Relaxed surfaces of GeSnTa15C14 (P-3m1)

Miller indices refer to the conventional cell with roughly a = 3.2 Å, c = 86.8 Å. A slab's termination, or an adsorbate's site, needn't be the most stable one. Unless it was free, the lattice is the bulk crystal's, which may come from another functional.

A (0001) slab (28 C, 2 Ge, 2 Sn and 30 Ta atoms), relaxed in r2SCAN:
62
Lattice="3.1573 0 0 -1.5786 2.7343 0 0 0 98.1186" pbc="T T F"
Sn 0 0 7.446
Ta 0 1.823 9.977
C 1.579 0.911 11.144
Ta 0 0 12.435
C 0 1.823 13.745
Ta 1.579 0.911 15.072
C 0 0 16.323
Ta 0 1.823 17.601
C 1.579 0.911 18.907
Ta 0 0 20.198
C 0 1.823 21.477
Ta 1.579 0.911 22.76
C 0 0 24.052
Ta 0 1.823 25.343
C 1.579 0.911 26.629
Ta 0 0 27.912
C 0 1.823 29.2
Ta 1.579 0.911 30.491
C 0 0 31.778
Ta 0 1.823 33.064
C 1.579 0.911 34.35
Ta 0 0 35.633
C 0 1.823 36.927
Ta 1.579 0.911 38.221
C 0 0 39.498
Ta 0 1.823 40.77
C 1.579 0.911 42.077
Ta 0 0 43.38
C 0 1.823 44.664
Ta 1.579 0.911 45.836
Ge 0 0 47.849
Ge 0 0 50.27
Ta 0 1.823 52.283
C 1.579 0.911 53.454
Ta 0 0 54.739
C 0 1.823 56.041
Ta 1.579 0.911 57.348
C 0 0 58.62
Ta 0 1.823 59.898
C 1.579 0.911 61.192
Ta 0 0 62.486
C 0 1.823 63.768
Ta 1.579 0.911 65.054
C 0 0 66.341
Ta 0 1.823 67.628
C 1.579 0.911 68.918
Ta 0 0 70.206
C 0 1.823 71.49
Ta 1.579 0.911 72.776
C 0 0 74.067
Ta 0 1.823 75.359
C 1.579 0.911 76.641
Ta 0 0 77.921
C 0 1.823 79.211
Ta 1.579 0.911 80.518
C 0 0 81.796
Ta 0 1.823 83.047
C 1.579 0.911 84.373
Ta 0 0 85.684
C 0 1.823 86.975
Ta 1.579 0.911 88.141
Sn 0 0 90.673

A (01-16) slab (112 C, 8 Ge, 8 Sn and 120 Ta atoms), relaxed in r2SCAN with the first 94 atoms held:
248
Lattice="3.1573 0 0 0 88.4633 0 0 0 25.6817" pbc="T T F"
C 0 21.707 10.95
C 1.579 26.937 10.89
C 0 51.391 10.913
C 1.579 56.633 10.851
C 1.579 16.477 11.01
C 1.579 6.015 11.129
C 0 11.246 11.069
Sn 1.579 45.04 11.184
Ta 1.579 84.113 11.23
Ge 0 0.174 11.304
Ta 1.579 73.743 11.332
Ta 0 78.964 11.274
Ta 0 38.743 11.445
Ta 1.579 63.299 11.448
Ta 0 68.521 11.39
Ta 0 28.361 11.549
Ta 1.579 33.57 11.494
Ta 0 58.074 11.507
Ta 1.579 23.136 11.608
Ta 0 47.692 11.611
Ta 1.579 52.865 11.562
Ta 1.579 12.692 11.724
Ta 0 17.914 11.666
Ta 1.579 2.322 11.826
Ta 0 7.471 11.782
Ge 0 86.261 11.752
Sn 1.579 41.395 11.872
C 1.579 80.42 11.927
C 1.579 69.958 12.046
C 0 75.189 11.987
C 0 35.044 12.143
C 0 64.728 12.106
C 1.579 29.802 12.205
C 0 54.265 12.226
C 1.579 59.498 12.166
C 1.579 19.346 12.323
C 0 24.576 12.264
C 1.579 49.008 12.29
C 1.579 8.889 12.442
C 0 14.117 12.382
C 0 3.643 12.504
Ta 1.579 76.631 12.642
Ta 0 81.871 12.581
Ta 0 71.398 12.702
Ta 1.579 36.497 12.796
Ta 0 60.925 12.824
Ta 1.579 66.161 12.763
Ta 1.579 26.017 12.919
Ta 0 31.256 12.858
Ta 0 50.445 12.947
Ta 1.579 55.686 12.885
Ta 1.579 15.544 13.041
Ta 0 20.782 12.98
Ta 0 10.311 13.101
Ta 1.579 5.072 13.162
C 1.579 83.299 13.239
C 0 78.054 13.301
C 0 67.596 13.42
C 1.579 72.825 13.36
C 1.579 32.677 13.517
C 0 37.934 13.453
C 0 57.14 13.538
C 1.579 62.366 13.479
C 1.579 22.214 13.637
C 0 27.444 13.577
C 1.579 51.898 13.6
C 0 16.984 13.696
C 0 6.522 13.816
C 1.579 11.753 13.756
Sn 0 45.547 13.871
Ta 0 84.62 13.917
Ge 1.579 0.681 13.991
Ta 0 74.25 14.019
Ta 1.579 79.471 13.961
Ta 1.579 39.25 14.132
Ta 0 63.806 14.135
Ta 1.579 69.028 14.077
Ta 1.579 28.868 14.236
Ta 0 34.077 14.181
Ta 0 53.372 14.249
Ta 1.579 58.581 14.194
Ta 0 23.643 14.295
Ta 1.579 48.199 14.298
Ta 0 13.199 14.411
Ta 1.579 18.421 14.353
Ge 1.579 86.768 14.439
Ta 0 2.829 14.513
Ta 1.579 7.978 14.469
Sn 0 41.902 14.559
C 0 80.927 14.614
C 0 70.465 14.733
C 1.579 75.696 14.674
C 1.579 35.551 14.83
C 1.579 65.235 14.793
Ta 0 59.976 7.687
Ta 1.579 25.057 7.793
Ta 0 49.455 7.798
Ta 1.579 54.731 7.766
Ta 1.579 14.579 7.92
Ta 0 19.815 7.861
Ta 1.579 4.09 8.022
Ta 0 9.345 7.979
C 1.579 61.324 8.021
C 1.579 82.423 7.999
C 0 26.406 8.12
C 0 56.107 8.072
C 1.579 71.973 8.133
C 0 77.217 8.075
C 0 15.952 8.23
C 1.579 21.186 8.168
Sn 0 44.65 8.229
C 1.579 50.827 8.159
C 0 66.729 8.185
C 1.579 10.72 8.287
C 1.579 31.834 8.289
C 0 37.149 8.265
C 0 5.465 8.354
Ta 0 83.552 8.535
Ge 1.579 88.154 8.511
Ta 0 73.138 8.741
Ta 1.579 78.388 8.684
Ge 1.579 85.739 8.697
Ta 1.579 67.902 8.794
Ta 0 33.014 8.899
Ta 1.579 38.248 8.851
Ta 0 52.212 8.926
Ta 1.579 57.451 8.873
Ta 0 62.688 8.889
Ta 1.579 17.295 9.03
Ta 0 22.527 8.972
Ta 1.579 27.776 8.988
Ta 1.579 47.125 8.982
Ta 0 1.708 9.145
Ta 1.579 6.825 9.138
Ta 0 12.057 9.088
Sn 0 40.888 9.07
C 1.579 64.152 9.346
C 1.579 74.67 9.313
C 0 79.906 9.269
C 0 29.236 9.448
C 0 69.424 9.37
C 1.579 34.53 9.486
C 1.579 53.73 9.541
C 0 58.978 9.47
C 0 18.816 9.639
C 1.579 24.055 9.573
C 0 48.458 9.633
C 1.579 13.583 9.696
C 1.579 3.084 9.833
C 0 8.345 9.755
Ta 1.579 70.832 9.842
Ta 0 76.068 9.776
Ta 1.579 81.302 9.772
Ta 0 65.568 9.875
Ta 1.579 30.66 9.975
Ta 0 35.934 9.991
Ta 1.579 60.403 10.196
Ta 0 25.483 10.3
Ta 1.579 49.905 10.296
Ta 0 55.174 10.256
Ta 0 15.026 10.412
Ta 1.579 20.257 10.352
Ta 0 4.545 10.518
Ta 1.579 9.792 10.47
C 0 82.781 10.533
C 1.579 77.531 10.6
C 1.579 67.058 10.702
C 0 72.295 10.661
C 0 32.143 10.801
C 1.579 37.401 10.793
C 0 61.857 10.799
C 0 30.322 14.884
C 1.579 54.789 14.927
C 0 60.037 14.882
C 0 19.875 15.023
C 1.579 25.114 14.983
C 0 49.54 14.95
C 0 9.41 15.142
C 1.579 14.645 15.083
C 1.579 4.161 15.21
Ta 1.579 82.397 15.225
Ta 1.579 71.915 15.333
Ta 0 77.149 15.272
Ta 0 37.037 15.447
Ta 0 66.691 15.388
Ta 1.579 31.781 15.489
Ta 1.579 61.523 15.706
Ta 1.579 21.341 15.843
Ta 0 26.606 15.815
Ta 1.579 51.004 15.752
Ta 0 56.255 15.75
Ta 0 16.108 15.904
C 0 83.859 15.91
Ta 0 5.64 15.971
Ta 1.579 10.873 15.965
C 0 73.356 16.048
C 1.579 78.597 15.989
C 1.579 38.483 16.11
C 1.579 68.118 16.112
C 0 33.208 16.21
C 1.579 57.661 16.216
C 0 62.943 16.237
C 0 22.748 16.315
C 1.579 28.021 16.343
C 0 52.401 16.254
C 0 12.271 16.429
C 1.579 17.505 16.374
C 1.579 7.036 16.474
Ta 0 80.117 16.605
Ta 1.579 85.234 16.598
Sn 1.579 46.048 16.67
Ta 1.579 64.404 16.698
Ta 0 69.643 16.711
Ta 1.579 74.882 16.655
Ta 0 29.489 16.793
Ta 1.579 34.724 16.816
Ta 0 39.816 16.762
Ta 1.579 53.923 16.839
Ta 0 59.187 16.789
Ta 0 19.036 16.944
Ta 1.579 24.27 16.891
Ta 0 48.686 16.892
Ge 0 1.203 17.046
Ta 1.579 13.8 17.004
Ta 0 8.554 17.059
Ta 1.579 3.39 17.208
Ge 0 87.251 17.232
C 0 55.098 17.448
C 1.579 60.359 17.398
C 1.579 81.477 17.388
C 0 25.444 17.501
Sn 1.579 42.292 17.512
C 1.579 49.785 17.476
C 1.579 70.986 17.514
C 0 76.22 17.456
C 0 14.965 17.612
C 1.579 20.203 17.551
C 0 36.113 17.583
C 0 65.77 17.566
C 0 4.519 17.744
C 1.579 9.725 17.667
C 1.579 30.853 17.661
Ta 0 82.852 17.721
Ta 0 72.356 17.824
Ta 1.579 77.595 17.763
Ta 1.579 37.483 17.944
Ta 1.579 67.119 17.895
Ta 0 32.207 17.993

A (01-16) slab (112 C, 8 Ge, 8 Sn and 120 Ta atoms), relaxed in r2SCAN with the first 94 atoms held:
248
Lattice="3.1573 0 0 0 88.4633 0 0 0 25.6805" pbc="T T F"
C 1.579 31.663 10.891
C 0 56.126 10.912
C 1.579 61.352 10.853
C 1.579 21.2 11.011
C 0 26.43 10.951
C 1.579 50.884 10.973
C 1.579 10.739 11.13
C 0 15.97 11.07
C 0 5.508 11.189
Sn 0 44.533 11.245
Ta 1.579 78.457 11.335
Ta 0 83.606 11.291
Ta 0 73.236 11.393
Ge 1.579 88.13 11.364
Ta 1.579 38.236 11.505
Ta 0 62.792 11.509
Ta 1.579 68.014 11.451
Ta 1.579 27.854 11.61
Ta 0 33.063 11.554
Ta 0 52.358 11.623
Ta 1.579 57.567 11.567
Ta 1.579 17.407 11.726
Ta 0 22.629 11.668
Ta 1.579 47.185 11.672
Ta 1.579 6.964 11.842
Ta 0 12.185 11.784
Ge 1.579 85.754 11.813
Ta 0 1.815 11.886
Sn 0 40.888 11.933
C 1.579 74.682 12.047
C 0 79.913 11.988
C 0 69.451 12.107
C 1.579 34.537 12.204
C 0 58.991 12.226
C 1.579 64.221 12.167
C 1.579 24.069 12.324
C 0 29.295 12.265
C 1.579 53.758 12.286
C 1.579 13.61 12.443
C 0 18.839 12.384
C 0 48.501 12.351
C 0 8.381 12.502
C 1.579 3.136 12.565
Ta 1.579 81.364 12.641
Ta 0 76.124 12.703
Ta 0 65.653 12.824
Ta 1.579 70.891 12.763
Ta 1.579 30.749 12.919
Ta 0 35.99 12.857
Ta 0 55.179 12.945
Ta 1.579 60.418 12.884
Ta 1.579 20.274 13.04
Ta 0 25.51 12.98
Ta 1.579 49.938 13.007
Ta 0 15.037 13.101
Ta 0 4.564 13.223
Ta 1.579 9.804 13.161
C 0 82.792 13.299
C 0 72.318 13.421
C 1.579 77.546 13.362
C 1.579 37.427 13.513
C 0 61.859 13.54
C 1.579 67.089 13.48
C 1.579 26.937 13.638
C 0 32.17 13.578
C 1.579 56.633 13.599
C 0 21.707 13.697
C 0 51.391 13.66
C 0 11.246 13.817
C 1.579 16.477 13.757
C 1.579 6.015 13.876
Sn 1.579 45.04 13.931
Ta 0 78.964 14.022
Ta 1.579 84.113 13.978
Ge 0 0.174 14.051
Ta 0 68.521 14.138
Ta 1.579 73.743 14.08
Ta 1.579 33.57 14.241
Ta 0 38.743 14.192
Ta 1.579 63.299 14.196
Ta 0 28.361 14.297
Ta 1.579 52.865 14.31
Ta 0 58.074 14.254
Ta 0 17.914 14.413
Ta 1.579 23.136 14.355
Ta 0 47.692 14.358
Ta 0 7.471 14.529
Ta 1.579 12.692 14.471
Ge 0 86.261 14.5
Ta 1.579 2.322 14.573
Sn 1.579 41.395 14.619
C 0 75.189 14.734
C 1.579 80.42 14.674
C 1.579 69.958 14.794
Ta 0 64.699 7.691
Ta 1.579 29.796 7.804
Ta 0 54.217 7.827
Ta 1.579 59.462 7.762
Ta 1.579 19.301 7.922
Ta 0 24.54 7.864
Ta 1.579 48.945 7.858
Ta 1.579 8.838 8.04
Ta 0 14.07 7.979
C 1.579 66.047 8.021
Ta 0 3.583 8.082
C 0 31.154 8.127
C 1.579 55.595 8.133
C 0 60.832 8.073
C 1.579 76.706 8.137
C 0 81.916 8.059
C 0 20.674 8.23
C 1.579 25.912 8.17
C 0 50.318 8.219
C 0 71.454 8.187
C 0 10.213 8.347
C 1.579 15.442 8.291
C 1.579 36.626 8.322
Sn 1.579 44.144 8.287
C 1.579 4.958 8.415
Ta 1.579 83.045 8.596
Ge 0 87.647 8.572
Ta 0 77.878 8.746
Ta 1.579 72.625 8.797
Ge 0 85.231 8.757
Ta 0 37.728 8.903
Ta 0 56.938 8.93
Ta 1.579 62.176 8.875
Ta 0 67.411 8.891
Ta 1.579 22.016 9.032
Ta 0 27.252 8.975
Ta 1.579 32.524 8.999
Ta 0 46.617 9.043
Ta 1.579 51.701 8.985
Ta 1.579 11.55 9.148
Ta 0 16.785 9.089
Sn 1.579 40.362 9.121
Ta 1.579 1.2 9.205
Ta 0 6.318 9.199
C 1.579 68.873 9.35
C 1.579 79.398 9.329
C 0 74.149 9.374
C 0 33.979 9.48
C 1.579 58.462 9.538
C 0 63.7 9.474
C 0 23.537 9.64
C 1.579 28.782 9.575
C 0 53.22 9.601
C 1.579 18.306 9.7
C 1.579 47.951 9.694
C 1.579 7.838 9.815
C 0 13.076 9.757
Ta 1.579 75.56 9.837
Ta 0 80.794 9.832
C 0 2.577 9.894
Ta 0 70.292 9.88
Ta 1.579 35.407 10.049
Ta 1.579 65.125 10.198
Ta 0 30.211 10.303
Ta 1.579 54.668 10.318
Ta 0 59.902 10.254
Ta 0 19.748 10.415
Ta 1.579 24.98 10.355
Ta 0 49.398 10.358
Ta 0 9.285 10.53
Ta 1.579 14.519 10.472
Ta 1.579 4.038 10.578
C 1.579 82.273 10.593
C 1.579 71.778 10.705
C 0 77.022 10.661
C 0 36.877 10.839
C 0 66.58 10.8
C 0 35.053 14.894
C 1.579 59.52 14.926
C 0 64.76 14.884
C 0 24.597 15.025
C 1.579 29.83 14.982
C 1.579 49.032 15.011
C 0 54.28 14.988
C 0 14.137 15.143
C 1.579 19.365 15.085
C 1.579 8.903 15.203
C 0 3.654 15.271
Ta 1.579 76.642 15.334
Ta 0 81.889 15.285
Ta 0 71.414 15.391
Ta 1.579 36.546 15.515
Ta 0 60.985 15.745
Ta 1.579 66.249 15.711
Ta 1.579 26.065 15.848
Ta 0 31.329 15.811
Ta 0 50.497 15.811
Ta 1.579 55.746 15.811
Ta 0 20.832 15.907
Ta 1.579 5.133 16.031
Ta 0 10.366 16.026
Ta 1.579 15.601 15.962
C 0 78.087 16.049
C 1.579 83.35 15.971
C 1.579 72.84 16.117
C 0 37.98 16.185
C 1.579 62.393 16.216
C 0 67.666 16.241
C 0 27.472 16.317
C 1.579 51.893 16.314
C 0 57.142 16.276
C 0 16.997 16.434
C 1.579 22.226 16.377
C 1.579 32.756 16.358
C 0 6.529 16.534
C 1.579 11.764 16.489
Sn 0 45.543 16.729
Ta 1.579 69.128 16.7
Ta 0 74.37 16.712
Ta 1.579 79.607 16.665
Ta 0 84.727 16.658
Ta 0 34.203 16.793
Ta 1.579 39.31 16.832
Ta 1.579 58.676 16.844
Ta 0 63.915 16.792
Ta 0 23.759 16.946
Ta 1.579 29 16.892
Ta 0 53.413 16.901
Ta 1.579 18.525 17.008
Ta 1.579 48.18 16.953
Ge 1.579 0.696 17.106
Ta 1.579 8.047 17.119
Ta 0 13.293 17.065
Ta 0 2.883 17.268
Ge 1.579 86.743 17.293
C 1.579 65.088 17.401
C 0 80.968 17.448
C 0 30.17 17.504
C 0 49.279 17.537
C 1.579 54.587 17.509
C 0 59.842 17.453
C 1.579 75.708 17.518
C 0 19.69 17.614
C 1.579 24.925 17.553
C 1.579 35.603 17.645
Sn 0 41.794 17.558
C 0 70.493 17.568
C 0 9.218 17.727
C 1.579 14.458 17.672
C 1.579 4.011 17.804
Ta 0 77.081 17.823
Ta 1.579 82.342 17.782
Ta 1.579 71.842 17.899
Ta 0 36.958 18.006
